Relaxed crystal structures

LaRuB4 (Pbam), relaxed in r2SCAN:
{"group": "Pbam", "cell": {"a": 6.115, "b": 11.851, "c": 3.69}, "sites": [["La", "4g", 0.1255, 0.1508, 0], ["Ru", "4g", 0.1365, 0.4092, 0], ["B", "4h", 0.2783, 0.3188, 0.5], ["B", "4h", 0.3562, 0.4683, 0.5], ["B", "4h", 0.3909, 0.0444, 0.5], ["B", "4h", 0.4771, 0.186, 0.5]]}

LaIr2B2 (Fddd), relaxed in SCAN:
{"group": "Fddd", "origin": 2, "cell": {"a": 6.038, "b": 9.396, "c": 10.651}, "sites": [["La", "8a", 0.125, 0.125, 0.125], ["Ir", "16g", 0.125, 0.125, 0.495], ["B", "16f", 0.125, 0.4479, 0.125]]}

LaIr2BeSi (I4mm), relaxed in r2SCAN:
{"group": "I4mm", "cell": {"a": 4.133, "c": 10.046}, "sites": [["La", "2a", 0, 0, 0], ["Ir", "4b", 0, 0.5, 0.2452], ["Si", "2a", 0, 0, 0.3593], ["Be", "2a", 0, 0, 0.6438]]}

LaOs2B2 (Fddd), relaxed in r2SCAN:
{"group": "Fddd", "origin": 2, "cell": {"a": 6.581, "b": 9.183, "c": 10.181}, "sites": [["La", "8a", 0.125, 0.125, 0.125], ["Os", "16g", 0.125, 0.125, 0.4883], ["B", "16f", 0.125, 0.4442, 0.125]]}

LaIr3SiB (P-6m2), relaxed in r2SCAN:
{"group": "P-6m2", "cell": {"a": 5.593, "c": 3.431}, "sites": [["La", "1a", 0, 0, 0], ["Ir", "3k", 0.4931, 0.5069, 0.5], ["B", "1c", "1/3", "2/3", 0], ["Si", "1e", "2/3", "1/3", 0]]}

LaIr3B2 (P6/mmm), relaxed in HSE06:
{"group": "P6/mmm", "cell": {"a": 5.66, "c": 2.95}, "sites": [["La", "1a", 0, 0, 0], ["Ir", "3g", 0.5, 0, 0.5], ["B", "2c", "1/3", "2/3", 0]]}
